Relaxed structures from a DFT study of a Si dangling bond (backed by two O and one Si) near the interface of SiO2 on Si(001) (model 2)

They can include metastable forms and reference structures, such as a clean host or a free molecule. Learned potentials proposed many of the starting structures, and made any amorphous part.

A reaction's end (H7O85Si167, net moment 1 μB), relaxed in r2SCAN:
259
Lattice="12.1738 0 0 0 12.1738 0 0.0833 -0.0539 29.9199" pbc="T T T"
H 12.144 8.18 0.049
Si 9.083 6.949 0.194
Si 7.026 10.743 0.533
Si 4.123 5.254 0.667
O 7.869 7.932 0.657
Si 0.951 0.398 0.795
O 8.624 5.573 0.913
H 3.537 1.233 1.124
Si 10.07 3.005 1.074
O 3.895 6.808 1.056
Si 11.181 7.754 1.081
O 2.062 11.419 1.138
Si 4.923 1.762 1.218
Si 0.034 4.094 1.211
Si 10.921 11.637 1.24
Si 7.332 8.841 1.935
O 3.008 9.105 1.884
Si 6.159 0.055 2.208
Si 8.751 4.591 2.22
Si 1.15 2.33 2.28
Si 4.752 3.762 2.367
Si 3.562 7.655 2.413
Si 9.94 1.147 2.468
Si 12.072 6.068 2.455
Si 11.011 9.654 2.456
Si 2.53 10.567 2.454
Si 6.757 4.277 3.527
Si 5.608 8.006 3.507
Si 7.949 0.661 3.626
Si 9.05 9.191 3.615
Si 4.368 11.502 3.615
Si 2.97 3.007 3.672
Si 1.814 6.681 3.697
Si 10.29 5.459 3.812
Si 0.652 10.225 3.824
Si 11.666 1.81 3.862
Si 6.154 6.131 4.893
Si 3.696 1.171 4.974
Si 7.331 2.48 4.979
Si 2.413 4.844 5.043
Si 9.661 7.352 5.039
Si 4.961 9.722 5.016
Si 8.512 10.998 5.014
Si 10.993 3.655 5.149
Si 0.068 12.11 5.127
Si 1.244 8.435 5.167
Si 5.512 1.834 6.343
Si 4.315 5.486 6.301
Si 1.913 0.571 6.418
Si 9.133 3.036 6.42
Si 7.88 6.71 6.403
Si 11.522 7.892 6.431
Si 3.126 9.103 6.404
Si 6.726 10.369 6.406
Si 10.354 11.545 6.404
Si 0.638 4.279 6.476
Si 6.12 0.023 7.743
Si 4.916 3.666 7.705
Si 3.708 7.279 7.742
Si 9.756 1.199 7.764
Si 1.273 2.413 7.766
Si 8.528 4.878 7.761
Si 12.168 6.094 7.816
Si 7.304 8.539 7.768
Si 10.959 9.733 7.781
Si 2.512 10.932 7.779
Si 7.94 0.594 9.125
Si 11.601 1.803 9.112
Si 3.104 3.045 9.099
Si 6.717 4.256 9.123
Si 1.864 6.718 9.117
Si 5.492 7.923 9.134
Si 9.129 9.131 9.131
Si 0.646 10.342 9.11
Si 4.322 11.585 9.134
Si 10.344 5.47 9.155
Si 2.492 4.875 10.444
Si 0.049 -0.015 10.488
Si 3.704 1.231 10.5
Si 7.316 2.406 10.481
Si 10.962 3.616 10.477
Si 6.132 6.103 10.477
Si 9.746 7.324 10.492
Si 1.255 8.541 10.499
Si 4.902 9.761 10.498
Si 8.547 10.954 10.507
Si 9.129 2.997 11.846
Si 0.654 4.25 11.765
Si 4.315 5.482 11.822
Si 11.569 7.952 11.839
Si 1.882 0.586 11.858
Si 5.516 1.821 11.893
Si 7.936 6.732 11.864
Si 3.072 9.186 11.867
Si 6.721 10.359 11.872
Si 10.398 11.551 11.854
Si 1.275 2.449 13.14
Si 12.17 6.07 13.086
Si 3.729 7.333 13.141
Si 9.742 1.169 13.223
Si 4.956 3.692 13.228
Si 8.502 4.854 13.154
Si 7.376 8.576 13.253
Si 11.022 9.767 13.28
Si 2.457 10.967 13.32
Si 6.056 12.137 13.27
Si 10.346 5.414 14.437
Si 1.828 6.747 14.355
Si 11.625 1.834 14.479
Si 3.109 3.033 14.502
Si 7.894 0.535 14.597
Si 5.538 7.936 14.553
Si 6.765 4.322 14.652
Si 9.198 9.206 14.661
Si 0.634 10.385 14.737
Si 4.274 11.512 14.742
Si 2.442 4.944 15.663
Si 9.885 7.253 15.735
Si 10.961 3.619 15.835
Si 7.392 2.426 15.899
Si 1.326 8.429 15.926
Si 12.168 0.157 16.018
Si 3.671 1.277 15.974
Si 6.098 6.176 16.009
Si 4.896 9.596 16.101
Si 8.519 10.988 16.131
Si 0.588 4.515 17.006
Si 4.006 5.972 17.058
Si 11.749 7.412 17.087
Si 5.56 1.929 17.244
Si 9.346 2.572 17.215
O 7.216 6.679 17.152
Si 10.122 0.242 17.253
Si 3.268 8.265 17.293
Si 1.793 0.933 17.355
Si 6.795 9.928 17.49
O 0.077 5.955 17.654
O 5.266 3.263 18.133
H 2.158 11.979 18.249
O 6.024 0.751 18.267
Si 7.317 7.745 18.407
O 11.373 8.285 18.396
Si 1.442 3.012 18.553
O 9.125 3.319 18.684
Si 4.241 4.368 18.74
O 2.984 8.586 18.882
Si 6.034 11.505 19.042
O 2.865 3.587 19.139
O 8.823 7.697 19.066
O 9.748 10.115 19.243
Si 10.154 8.571 19.407
Si 10.441 11.572 19.404
O 6.228 7.245 19.506
O 4.532 11.263 19.617
O 0.411 2.905 19.803
O 12.017 11.552 19.847
O 4.937 4.972 20.062
Si 8.867 3.166 20.278
O 7.045 11.609 20.32
O 7.848 1.934 20.532
Si 2.89 8.316 20.48
O 9.635 0.065 20.647
Si 5.387 6.429 20.632
O 2.302 -0.032 20.762
O 4.003 7.227 20.949
O 1.365 7.906 20.856
O 10.815 8.413 20.866
Si 8.105 0.423 21.045
O 10.269 2.854 21.021
O 8.2 4.471 20.973
Si 3.63 11.214 20.957
Si 0.725 12.017 21.14
Si 11.858 2.685 21.222
O 3.19 9.697 21.253
Si 12.112 7.804 21.622
O 0.126 1.219 21.731
O 11.759 6.234 21.734
H 6.565 9.955 21.798
O 6.298 6.022 21.924
O 6.58 8.994 21.855
O 4.541 11.713 22.194
Si 7.3 4.795 22.297
O 0.645 10.899 22.276
O 0.127 3.737 22.351
H 7.939 0.294 22.495
O 6.532 3.427 22.75
H 6.48 8.79 22.792
Si 12.018 5.207 22.937
O 12.166 8.55 23.076
Si 12.185 10.112 23.515
O 8.221 5.213 23.573
Si 4.566 -0.012 23.743
O 1.147 5.74 23.709
O 4.937 1.554 23.754
O 10.696 10.707 23.772
O 10.8 5.278 23.983
Si 6.085 2.629 24.088
O 3.107 11.861 24.375
Si 9.411 4.775 24.589
O 5.687 11.364 24.584
O 9.53 3.16 24.705
O 7.312 1.834 24.808
O 0.959 10.352 24.819
O 8.186 10.625 24.753
O 6.315 8.859 24.933
O 3.229 5.207 25.028
O 5.603 6.337 24.958
Si 9.713 11.074 25.004
O 5.469 3.718 25.102
O 9.65 0.518 25.2
Si 1.642 5.386 25.188
Si 6.709 10.382 25.336
Si 8.819 1.898 25.417
Si 2.356 10.908 25.44
Si 4.736 5.083 25.507
O 0.968 3.963 25.622
Si 6.047 7.584 25.884
O 3.321 9.675 25.855
O 9.203 5.446 26.054
O 1.263 6.617 26.175
O 10.285 10.164 26.21
O 2.912 2.414 26.541
O 7.389 7.241 26.712
O 0.444 1.543 26.815
Si 1.383 2.888 26.768
O 2.098 11.702 26.821
O 4.867 7.905 26.939
O 8.762 2.211 27.001
O 6.646 10.529 26.962
H 3.629 2.626 27.148
O 4.732 5.159 27.124
Si 8.288 6.015 27.261
Si 3.725 8.987 27.274
O 12.005 8.491 27.484
Si 0.89 0.203 27.646
Si 1.081 7.421 27.572
Si 11.108 9.859 27.558
O 7.312 4.808 27.75
O 11.976 11.2 27.841
O 2.417 8.286 27.912
O 5.436 2.913 28.074
O 1.181 3.666 28.154
Si 5.779 4.504 28.151
O 5.501 0.291 28.259
O 4.398 10.057 28.303
Si 5.818 10.862 28.35
O 9.281 0.141 28.483
Si 8.878 1.711 28.519
O 9.163 6.587 28.505
O 0.916 6.262 28.71
O 9.986 9.77 28.75
Si 5.866 1.67 29.037
O 1.298 0.702 29.137
O 7.461 1.813 29.286
Si 1.324 4.781 29.293
O 9.882 2.639 29.382
O 5.508 5.122 29.611
Si 9.389 11.085 29.574
O 2.893 4.739 29.753

A reaction's end (H7O85Si167, net moment 1 μB), relaxed in r2SCAN:
259
Lattice="12.1738 0 0 0 12.1738 0 0.0833 -0.0539 29.9199" pbc="T T T"
H 12.12 8.174 0.053
Si 9.065 6.945 0.204
Si 7.022 10.742 0.534
Si 4.103 5.243 0.662
O 7.848 7.929 0.657
Si 0.93 0.402 0.812
O 8.6 5.571 0.924
H 3.522 1.226 1.113
Si 10.056 3.004 1.087
O 3.857 6.793 1.053
Si 11.161 7.75 1.087
O 2.039 11.416 1.139
Si 4.908 1.755 1.215
Si 0.02 4.092 1.214
Si 10.904 11.638 1.254
Si 7.311 8.837 1.934
O 2.98 9.094 1.882
Si 6.142 0.047 2.208
Si 8.729 4.586 2.227
Si 1.128 2.329 2.293
Si 4.732 3.753 2.366
Si 3.535 7.644 2.411
Si 9.916 1.145 2.477
Si 12.05 6.062 2.46
Si 10.988 9.649 2.461
Si 2.507 10.558 2.451
Si 6.733 4.267 3.53
Si 5.582 7.993 3.502
Si 7.924 0.655 3.632
Si 9.026 9.181 3.616
Si 4.348 11.49 3.611
Si 2.952 2.999 3.676
Si 1.79 6.669 3.701
Si 10.268 5.452 3.817
Si 0.63 10.216 3.825
Si 11.642 1.806 3.871
Si 6.123 6.119 4.893
Si 3.672 1.157 4.973
Si 7.303 2.471 4.987
Si 2.386 4.831 5.048
Si 9.632 7.343 5.041
Si 4.933 9.707 5.012
Si 8.486 10.986 5.014
Si 0.043 12.1 5.126
Si 10.966 3.649 5.155
Si 1.216 8.423 5.165
Si 5.481 1.822 6.347
Si 4.285 5.472 6.306
Si 1.889 0.556 6.416
Si 9.106 3.026 6.423
Si 7.85 6.696 6.402
Si 11.495 7.88 6.431
Si 3.097 9.086 6.401
Si 6.698 10.352 6.402
Si 10.329 11.532 6.401
Si 0.611 4.263 6.484
Si 6.09 0.004 7.736
Si 4.876 3.652 7.715
Si 3.674 7.264 7.744
Si 9.732 1.185 7.76
Si 1.245 2.391 7.77
Si 8.494 4.865 7.763
Si 12.136 6.081 7.816
Si 7.273 8.523 7.766
Si 10.931 9.721 7.779
Si 2.477 10.912 7.773
Si 7.914 0.575 9.111
Si 11.579 1.769 9.117
Si 3.062 3.03 9.115
Si 6.682 4.241 9.124
Si 1.827 6.707 9.12
Si 5.458 7.909 9.131
Si 9.102 9.112 9.124
Si 0.615 10.325 9.113
Si 4.287 11.564 9.12
Si 10.313 5.452 9.154
Si 3.663 1.195 10.492
Si 7.282 2.381 10.466
Si 10.938 3.589 10.464
Si 2.436 4.866 10.457
Si 6.093 6.091 10.475
Si 9.72 7.309 10.489
Si 1.219 8.527 10.506
Si 4.864 9.749 10.491
Si 8.52 10.937 10.491
Si 12.189 12.125 10.511
Si 9.11 2.95 11.814
Si 0.595 4.239 11.788
Si 4.268 5.475 11.817
Si 6.69 10.359 11.845
Si 1.855 0.556 11.875
Si 5.478 1.784 11.869
Si 7.904 6.722 11.85
Si 11.538 7.93 11.852
Si 3.038 9.178 11.867
Si 10.357 11.495 11.871
Si 1.245 2.431 13.14
Si 8.493 4.816 13.089
Si 12.117 6.061 13.127
Si 3.682 7.328 13.143
Si 9.704 1.125 13.214
Si 4.894 3.649 13.178
Si 7.344 8.591 13.221
Si 10.972 9.712 13.323
Si 6.029 12.118 13.267
Si 2.426 10.935 13.351
Si 1.795 6.726 14.377
Si 11.594 1.786 14.451
Si 3.074 3.029 14.506
Si 6.734 4.26 14.525
Si 10.263 5.418 14.46
Si 5.512 7.95 14.515
Si 7.864 0.505 14.606
Si 9.128 9.155 14.707
Si 0.591 10.336 14.764
Si 4.264 11.491 14.755
Si 2.531 4.974 15.697
Si 10.967 3.595 15.773
Si 6.343 6.19 15.819
Si 7.394 2.44 15.85
Si 9.393 7.1 15.869
Si 12.14 0.132 16.017
Si 3.661 1.272 15.967
Si 1.151 8.337 15.967
Si 4.857 9.559 16.123
Si 8.477 10.967 16.17
O 7.86 6.642 16.435
Si 0.595 4.484 16.957
Si 4.213 6.017 17.038
Si 11.474 7.287 17.125
Si 5.563 1.983 17.197
Si 9.349 2.602 17.181
Si 10.093 0.264 17.254
Si 1.782 0.898 17.342
Si 3.201 8.213 17.285
O 12.109 5.855 17.614
Si 6.741 9.933 17.572
O 5.302 3.316 18.092
O 6.053 0.842 18.243
H 2.144 11.944 18.238
Si 1.437 2.984 18.506
O 11.311 8.121 18.504
O 9.148 3.397 18.632
Si 4.248 4.382 18.71
O 2.985 8.538 18.884
O 2.869 3.581 19.032
Si 6.008 11.608 19.015
O 9.848 10.165 19.227
O 6.274 7.01 19.446
O 8.819 7.824 19.404
Si 7.25 8.32 19.358
Si 10.468 11.649 19.416
Si 10.215 8.636 19.553
O 4.515 11.405 19.616
O 0.45 2.894 19.79
O 12.038 11.655 19.871
O 4.838 4.905 20.119
Si 8.898 3.235 20.227
O 7.047 11.711 20.288
O 7.87 2.008 20.453
Si 2.94 8.329 20.492
Si 5.375 6.34 20.642
O 9.63 0.097 20.663
O 2.311 0.031 20.803
O 6.875 9.071 20.756
O 1.442 7.905 20.939
H 7.078 10.01 20.862
Si 8.109 0.522 21.025
O 10.292 2.886 20.964
O 8.24 4.517 20.968
O 4.075 7.263 20.961
O 10.963 8.634 20.975
Si 3.641 11.277 20.968
Si 11.877 2.731 21.204
O 3.235 9.741 21.203
Si 0.737 12.086 21.182
Si 12.195 7.888 21.716
O 0.134 1.285 21.78
O 11.724 6.346 21.79
O 6.29 5.979 21.938
O 4.548 11.729 22.219
O 0.127 3.826 22.295
Si 7.335 4.787 22.303
O 0.658 10.951 22.302
H 7.917 0.422 22.473
O 6.602 3.398 22.743
Si 12.015 5.267 22.943
O 0.11 8.603 23.179
O 8.245 5.219 23.578
Si 12.22 10.179 23.564
O 1.157 5.772 23.71
Si 4.588 0.01 23.765
O 4.96 1.575 23.754
O 10.711 10.731 23.785
O 10.818 5.286 24.011
H 9.303 7.964 23.991
Si 6.118 2.634 24.09
O 3.131 11.908 24.414
Si 9.424 4.782 24.607
O 5.702 11.393 24.613
O 9.544 3.167 24.717
O 7.33 1.835 24.827
O 8.199 10.649 24.756
O 6.323 8.877 24.949
O 0.961 10.466 24.877
O 3.243 5.207 25.008
O 5.613 6.35 24.954
Si 9.724 11.088 25.018
O 5.502 3.741 25.081
O 9.673 0.531 25.224
Si 1.658 5.393 25.183
Si 6.722 10.391 25.339
Si 8.836 1.906 25.435
Si 4.75 5.093 25.495
Si 2.384 10.964 25.486
O 0.98 3.967 25.602
Si 6.052 7.599 25.879
O 3.32 9.701 25.871
O 9.204 5.448 26.07
O 1.284 6.611 26.189
O 10.295 10.169 26.219
O 2.917 2.443 26.558
O 7.385 7.244 26.722
O 0.454 1.546 26.81
Si 1.381 2.9 26.763
O 4.86 7.902 26.929
O 2.147 11.739 26.882
O 8.772 2.224 27.016
O 6.67 10.542 26.971
O 4.731 5.155 27.113
H 3.629 2.65 27.174
Si 8.281 6.019 27.27
Si 3.732 8.992 27.278
O 12.015 8.494 27.485
Si 1.092 7.424 27.579
Si 11.122 9.864 27.563
Si 0.899 0.221 27.665
O 7.307 4.809 27.759
O 11.998 11.202 27.842
O 2.424 8.293 27.92
O 5.432 2.914 28.076
O 1.14 3.684 28.14
Si 5.772 4.506 28.149
O 5.499 0.291 28.261
O 4.415 10.051 28.31
Si 5.83 10.865 28.349
O 9.28 0.143 28.489
Si 8.875 1.713 28.529
O 9.156 6.584 28.517
O 0.919 6.273 28.725
O 10.001 9.776 28.756
Si 5.861 1.67 29.038
O 1.268 0.733 29.161
O 7.456 1.813 29.292
Si 1.308 4.782 29.292
O 9.877 2.639 29.396
O 5.49 5.122 29.608
Si 9.389 11.085 29.578
O 2.88 4.714 29.745

A reaction's end (H7O85Si167, net moment 1 μB), relaxed in HSE06:
259
Lattice="12.1738 0 0 0 12.1738 0 0.0833 -0.0539 29.9199" pbc="T T T"
H 12.117 8.162 0.065
Si 9.062 6.941 0.218
Si 7.028 10.741 0.548
Si 4.121 5.258 0.683
O 7.852 7.922 0.688
Si 0.949 0.394 0.816
O 8.617 5.566 0.941
Si 10.062 3.003 1.097
O 3.918 6.808 1.087
Si 11.16 7.746 1.103
H 3.538 1.229 1.174
Si 4.926 1.757 1.244
Si 0.022 4.095 1.232
O 2.062 11.425 1.167
Si 10.923 11.632 1.267
O 3.008 9.104 1.905
Si 7.326 8.843 1.956
Si 6.166 0.05 2.225
Si 8.751 4.589 2.246
Si 1.145 2.332 2.29
Si 4.757 3.762 2.378
Si 3.564 7.658 2.433
Si 9.942 1.144 2.487
Si 12.062 6.067 2.476
Si 11.009 9.649 2.477
Si 2.531 10.565 2.473
Si 6.756 4.276 3.545
Si 5.608 8.013 3.527
Si 7.952 0.66 3.641
Si 9.047 9.193 3.63
Si 4.372 11.501 3.627
Si 2.97 3.007 3.676
Si 1.811 6.682 3.708
Si 10.287 5.459 3.833
Si 0.652 10.221 3.838
Si 11.668 1.812 3.874
Si 6.154 6.133 4.903
Si 3.697 1.172 4.977
Si 7.331 2.479 4.99
Si 2.412 4.843 5.047
Si 4.962 9.726 5.031
Si 8.513 10.999 5.026
Si 9.658 7.355 5.051
Si 0.067 12.109 5.133
Si 10.994 3.655 5.16
Si 1.244 8.433 5.178
Si 5.511 1.835 6.346
Si 4.314 5.486 6.303
Si 1.914 0.572 6.419
Si 9.133 3.035 6.425
Si 7.879 6.71 6.411
Si 11.521 7.892 6.437
Si 3.127 9.104 6.41
Si 6.728 10.371 6.416
Si 10.356 11.545 6.409
Si 0.64 4.28 6.481
Si 6.119 0.025 7.745
Si 4.916 3.668 7.704
Si 3.708 7.278 7.742
Si 9.757 1.199 7.765
Si 1.275 2.414 7.765
Si 8.529 4.878 7.762
Si 12.168 6.095 7.818
Si 7.303 8.54 7.771
Si 10.96 9.733 7.784
Si 2.512 10.934 7.779
Si 7.941 0.595 9.122
Si 11.603 1.804 9.107
Si 3.106 3.046 9.095
Si 6.717 4.256 9.12
Si 1.865 6.72 9.114
Si 5.491 7.923 9.131
Si 9.129 9.132 9.129
Si 0.647 10.343 9.107
Si 4.321 11.587 9.131
Si 10.344 5.471 9.153
Si 2.494 4.876 10.435
Si 0.05 -0.013 10.479
Si 3.705 1.233 10.493
Si 7.317 2.407 10.473
Si 10.963 3.616 10.47
Si 6.134 6.104 10.469
Si 9.747 7.325 10.485
Si 1.256 8.543 10.493
Si 4.902 9.763 10.489
Si 8.548 10.956 10.5
Si 1.883 0.587 11.845
Si 9.13 2.997 11.834
Si 0.656 4.252 11.751
Si 4.317 5.483 11.809
Si 11.569 7.954 11.83
Si 10.4 11.553 11.841
Si 5.518 1.822 11.884
Si 7.936 6.733 11.853
Si 3.074 9.188 11.855
Si 6.72 10.361 11.859
Si 1.276 2.451 13.122
Si 8.503 4.853 13.136
Si 12.171 6.07 13.069
Si 3.734 7.335 13.123
Si 9.743 1.169 13.208
Si 4.961 3.694 13.213
Si 7.378 8.58 13.234
Si 11.026 9.771 13.265
Si 2.459 10.969 13.304
Si 6.056 12.138 13.257
Si 1.831 6.752 14.331
Si 10.348 5.409 14.414
Si 11.626 1.835 14.457
Si 3.111 3.033 14.478
Si 5.542 7.94 14.532
Si 7.896 0.534 14.578
Si 6.771 4.322 14.635
Si 9.197 9.213 14.636
Si 0.639 10.388 14.719
Si 4.273 11.513 14.725
Si 2.444 4.947 15.631
Si 9.89 7.257 15.699
Si 10.962 3.616 15.814
Si 7.394 2.423 15.878
Si 1.334 8.431 15.9
Si 12.174 0.162 15.993
Si 3.669 1.28 15.952
Si 6.106 6.183 15.983
Si 4.898 9.596 16.079
Si 8.519 10.988 16.109
Si 0.59 4.522 16.973
Si 4.011 5.974 17.017
Si 11.753 7.414 17.048
O 7.212 6.692 17.129
Si 10.129 0.239 17.221
Si 5.558 1.931 17.219
Si 9.348 2.566 17.19
Si 1.79 0.953 17.333
Si 3.272 8.259 17.266
Si 6.793 9.935 17.469
O 0.073 5.957 17.611
O 5.269 3.273 18.091
O 6.01 0.753 18.246
H 2.155 12.009 18.236
Si 7.322 7.753 18.384
O 11.374 8.283 18.355
Si 1.448 3.035 18.527
O 9.123 3.304 18.66
Si 4.25 4.377 18.701
O 2.986 8.559 18.858
O 8.83 7.709 19.032
Si 6.036 11.514 19.026
O 2.877 3.599 19.098
O 9.777 10.115 19.218
Si 10.167 8.568 19.375
Si 10.457 11.574 19.374
O 6.245 7.253 19.493
O 4.545 11.268 19.619
O 0.435 2.953 19.789
O 12.029 11.575 19.825
O 4.944 4.983 20.02
Si 8.881 3.16 20.257
O 7.057 11.614 20.293
O 7.865 1.933 20.524
Si 2.899 8.302 20.457
O 9.644 0.066 20.608
Si 5.402 6.426 20.608
O 1.38 7.89 20.846
O 10.833 8.396 20.828
O 2.31 12.132 20.751
O 4.024 7.229 20.93
Si 8.121 0.419 21.02
O 10.289 2.856 20.981
O 8.217 4.459 20.964
Si 3.635 11.207 20.951
Si 0.732 12.034 21.12
Si 11.876 2.712 21.198
O 3.195 9.688 21.221
Si 12.123 7.808 21.607
O 0.156 1.249 21.696
O 11.764 6.246 21.752
H 6.669 9.903 21.79
O 6.306 6 21.896
O 6.713 8.949 21.878
O 4.528 11.688 22.204
O 0.115 3.752 22.346
Si 7.311 4.782 22.282
O 0.62 10.935 22.267
H 7.964 0.275 22.47
O 6.542 3.42 22.739
H 6.6 8.769 22.814
Si 12.01 5.214 22.95
O 12.17 8.577 23.045
Si 12.183 10.132 23.503
O 8.223 5.201 23.563
Si 4.575 -0.022 23.746
O 4.957 1.539 23.737
O 1.134 5.733 23.733
O 10.695 10.709 23.789
O 10.79 5.281 23.991
Si 6.085 2.631 24.077
O 3.124 11.869 24.397
Si 9.401 4.782 24.598
O 5.696 11.356 24.585
O 9.528 3.172 24.738
O 7.312 1.858 24.817
O 0.971 10.364 24.795
O 8.19 10.621 24.786
O 3.215 5.221 25.048
O 5.593 6.341 24.963
O 6.322 8.857 24.956
Si 9.714 11.08 25.019
O 5.442 3.721 25.068
O 9.639 0.525 25.198
Si 1.63 5.388 25.212
Si 8.816 1.904 25.433
Si 6.708 10.381 25.355
Si 2.352 10.919 25.444
Si 4.727 5.084 25.502
O 0.964 3.968 25.656
Si 6.033 7.581 25.897
O 3.304 9.686 25.879
O 9.178 5.464 26.056
O 1.244 6.619 26.194
O 10.296 10.183 26.228
O 2.893 2.4 26.571
O 7.361 7.232 26.74
Si 1.374 2.892 26.8
O 2.072 11.713 26.817
O 0.428 1.554 26.856
O 4.843 7.902 26.936
O 8.761 2.193 27.019
O 6.63 10.536 26.977
O 4.739 5.142 27.116
H 3.618 2.624 27.16
Si 8.27 6.012 27.278
Si 3.713 8.988 27.287
O 12 8.5 27.504
Si 1.069 7.425 27.587
Si 11.106 9.868 27.578
Si 0.882 0.208 27.668
O 7.304 4.796 27.762
O 2.407 8.285 27.922
O 11.976 11.202 27.871
O 5.422 2.904 28.095
O 1.187 3.675 28.183
Si 5.771 4.492 28.157
O 5.479 0.28 28.289
O 4.398 10.04 28.322
Si 5.81 10.857 28.369
O 9.287 0.148 28.522
Si 8.868 1.71 28.541
O 9.137 6.578 28.529
O 0.904 6.269 28.727
O 9.984 9.779 28.766
Si 5.851 1.661 29.055
O 1.298 0.691 29.16
O 7.445 1.799 29.291
Si 1.312 4.793 29.318
O 9.855 2.647 29.41
O 5.487 5.116 29.609
Si 9.392 11.086 29.6
O 2.871 4.762 29.799
